Relaxed point defects in CuInCd2Se4 (I-42m)

Each is one defect in a periodic cell, named by the atoms that it adds and removes. Nearby atoms may have rearranged, and its site needn't be the most stable one. Unless it was free, the lattice is the bulk crystal's, which may come from another functional.

One Cd vacancy (Cd15Cu8In8Se32), relaxed in r2SCAN+rVV10:
63
Lattice="-11.8343 0 0 0 -11.8343 0 17.7514 17.7514 11.9855" pbc="T T T"
Cu -5.914 -5.924 0.01
In -8.886 -2.967 0.034
In -2.948 -2.951 0.034
Cu -5.92 0.007 0.01
In -8.961 -8.934 0.077
In -2.873 -8.818 0.077
Cu -0.088 -5.998 0.078
Cu 0.088 0.081 0.078
Se -7.341 -7.315 1.389
Se -4.5 -4.544 1.418
Se 1.386 -4.546 1.409
Se -7.334 -1.373 1.418
Se -1.386 -1.371 1.409
Se -4.493 1.398 1.389
Se -1.232 -7.486 1.535
Se 1.232 1.569 1.535
Cd -2.845 -6.001 2.932
Cd 2.845 0.084 2.932
Cd -5.917 -2.959 3.001
Cd 0 -2.959 3.017
Cd -5.917 2.959 2.981
Cd 2.875 -6.03 3.067
Cd -2.875 0.113 3.067
Se -1.389 1.727 4.463
Se 1.389 4.19 4.463
Se -1.56 -4.382 4.609
Se 4.332 -4.376 4.582
Se -4.332 -1.541 4.582
Se 1.56 -1.535 4.609
Se 4.33 1.573 4.589
Se -4.33 4.344 4.589
In -0.058 0.085 5.921
Cu -2.877 2.869 5.92
Cu 2.877 3.048 5.92
In 0.058 5.832 5.921
Cu -2.951 -2.955 5.989
Cu 2.951 -2.962 5.989
In 5.908 0.011 5.965
In 5.926 5.906 5.965
Se 1.574 1.567 7.38
Se 7.492 1.569 7.368
Se 4.342 4.348 7.368
Se 10.26 4.351 7.38
Se 1.546 7.462 7.373
Se 7.475 7.479 7.381
Se 4.359 10.272 7.381
Se 10.289 10.29 7.373
Cd 5.917 2.959 8.993
Cd 11.834 2.959 8.974
Cd 2.959 5.928 8.989
Cd 8.886 5.916 8.995
Cd 5.917 8.876 9.01
Cd 11.834 8.876 8.994
Cd 2.948 11.835 8.995
Cd 8.875 11.824 8.989
Se 7.307 4.534 10.616
Se 13.23 4.516 10.603
Se 4.525 7.302 10.604
Se 10.419 7.329 10.612
Se 7.309 10.45 10.604
Se 13.249 10.422 10.612
Se 4.528 13.218 10.616
Se 10.438 13.235 10.603
